Relaxed surfaces of Hf8N7 (P-3m1)

Miller indices refer to the conventional cell with roughly a = 6.3 Å, c = 5.4 Å. A slab's termination, or an adsorbate's site, needn't be the most stable one. Unless it was free, the lattice is the bulk crystal's, which may come from another functional.

A (10-10) slab (16 Hf and 14 N atoms), relaxed in r2SCAN with the first 11 atoms held:
30
Lattice="5.3885 0 0 0 6.3101 0 0 0 25.0312" pbc="T T F"
N 0 0 11.143
N 2.694 0 11.143
N 2.694 3.155 11.143
Hf 1.36 1.556 12.066
Hf 1.36 4.754 12.066
Hf 4.086 0 12.965
Hf 4.028 3.155 12.99
N 0 1.578 13.876
N 2.694 1.578 13.876
N 0 4.733 13.876
N 2.694 4.733 13.876
Hf 4.072 0 7.722
Hf 4.101 3.155 7.742
N 0.031 1.564 8.339
N 0.031 4.746 8.339
N 2.724 1.587 8.404
N 2.724 4.723 8.404
Hf 1.338 0 9.249
Hf 1.391 3.155 9.19
Hf 4.048 1.548 10.254
Hf 4.048 4.762 10.254
Hf 1.328 3.155 14.732
Hf 1.337 0 14.782
Hf 4.041 1.606 15.713
Hf 4.041 4.704 15.713
N 2.704 0 16.664
N 0.019 3.155 16.68
N 2.71 3.155 16.65
Hf 1.431 1.653 17.323
Hf 1.431 4.657 17.323

A (20-21) slab (40 Hf and 35 N atoms), relaxed in r2SCAN with the first 30 atoms held:
75
Lattice="6.3101 0 0 3.1551 12.0833 0 0 0 26.1866" pbc="T T F"
N 1.578 1.099 11.376
N 4.733 1.099 11.376
N 6.31 7.14 11.376
Hf 3.155 5.092 12.407
Hf 6.31 5.155 12.412
Hf 4.754 11.151 12.374
Hf 7.866 11.151 12.374
N 1.578 3.502 12.594
N 4.733 3.502 12.594
N 3.155 9.543 12.594
N 6.31 9.543 12.594
Hf 3.155 1.848 12.777
Hf 6.31 1.912 12.781
Hf 4.754 7.936 12.814
Hf 7.866 7.936 12.814
N 1.578 5.905 13.813
N 4.733 5.905 13.813
N 6.31 11.946 13.813
Hf 1.599 3.873 14.811
Hf 4.711 3.873 14.811
Hf 3.155 9.898 14.844
Hf 6.31 9.961 14.848
N 3.155 2.266 15.031
N 6.31 2.266 15.031
N 4.733 8.308 15.031
N 7.888 8.308 15.031
Hf 3.155 6.654 15.214
Hf 6.31 6.717 15.218
Hf 1.599 0.659 15.251
Hf 4.711 0.659 15.251
N 3.155 0.041 7.638
Hf 1.536 1.536 7.631
Hf 4.773 1.536 7.631
N 1.558 5.964 7.577
N 4.752 5.965 7.577
N 3.155 12.034 7.597
Hf 3.155 7.616 7.693
Hf 6.31 7.571 7.662
Hf 6.31 4.426 7.951
Hf 3.155 4.562 7.951
Hf 4.737 10.511 7.961
Hf 7.884 10.511 7.961
N 6.31 2.361 8.939
N 4.744 8.389 8.929
N 7.876 8.389 8.929
Hf 3.155 0.335 9.983
Hf 6.31 0.348 9.996
Hf 4.766 6.338 9.964
Hf 7.854 6.338 9.964
N 3.155 4.733 10.137
N 6.31 4.732 10.15
N 4.729 10.785 10.129
N 7.891 10.785 10.129
Hf 6.31 9.142 10.339
Hf 3.155 9.203 10.314
Hf 1.564 3.114 10.354
Hf 4.746 3.114 10.354
N 3.155 4.633 16.216
N 4.736 10.669 16.263
N 7.885 10.669 16.263
Hf 4.698 8.688 17.332
Hf 7.922 8.688 17.332
Hf 6.31 2.515 17.443
Hf 3.155 2.714 17.407
N 3.155 7.011 17.528
Hf 6.31 11.571 17.511
N 1.584 0.95 17.559
N 4.726 0.95 17.559
Hf 1.61 5.545 17.593
Hf 4.7 5.546 17.593
N 6.31 7.018 17.581
Hf 3.155 11.438 17.555
N 1.525 3.658 18.272
N 4.785 3.658 18.272
N 3.155 9.614 18.421

A (11-20) slab (32 Hf and 28 N atoms), relaxed in r2SCAN with the first 30 atoms held:
60
Lattice="5.3885 0 0 0 10.9295 0 0 0 26.0645" pbc="T T F"
Hf 1.36 0.923 10.699
N 0 2.732 10.677
N 2.694 2.732 10.677
Hf 4.028 4.541 10.655
Hf 1.36 6.388 10.655
N 0 8.197 10.677
N 2.694 8.197 10.677
Hf 4.028 10.006 10.699
N 0 0 12.254
N 2.694 0 12.254
Hf 4.086 1.822 12.254
Hf 1.36 3.618 12.254
N 2.694 5.465 12.254
Hf 4.028 7.311 12.254
Hf 1.302 9.108 12.254
Hf 1.36 0.923 13.81
N 0 2.732 13.832
N 2.694 2.732 13.832
N 0 8.197 13.832
N 2.694 8.197 13.832
Hf 4.028 10.006 13.81
Hf 4.028 4.541 13.854
Hf 1.36 6.388 13.854
N 2.694 0 15.409
Hf 4.028 1.847 15.409
Hf 1.302 3.643 15.409
N 0 5.465 15.409
N 2.694 5.465 15.409
Hf 4.086 7.286 15.409
Hf 1.36 9.083 15.409
Hf 1.412 1.227 7.504
Hf 3.976 9.702 7.504
Hf 4.069 4.306 7.596
Hf 1.32 6.623 7.596
N 0.022 2.73 7.657
N 2.706 2.742 7.702
N 2.682 8.187 7.702
N 5.366 8.2 7.657
N 2.694 0 8.968
N 0 5.465 8.968
N 2.694 5.465 9.021
Hf 4.057 1.8 9.098
Hf 1.332 3.675 9.118
Hf 4.056 7.254 9.118
Hf 1.331 9.13 9.098
Hf 1.364 0.938 17.002
Hf 4.092 4.538 16.976
Hf 1.296 6.392 16.976
Hf 4.024 9.992 17.002
N 0.016 2.739 17.115
N 2.693 2.755 17.054
N 2.696 8.175 17.054
N 5.373 8.191 17.115
N 0 0 18.422
N 2.694 0 18.387
N 2.694 5.465 18.418
Hf 4.063 1.576 18.475
Hf 1.485 3.808 18.483
Hf 3.903 7.122 18.483
Hf 1.326 9.354 18.475
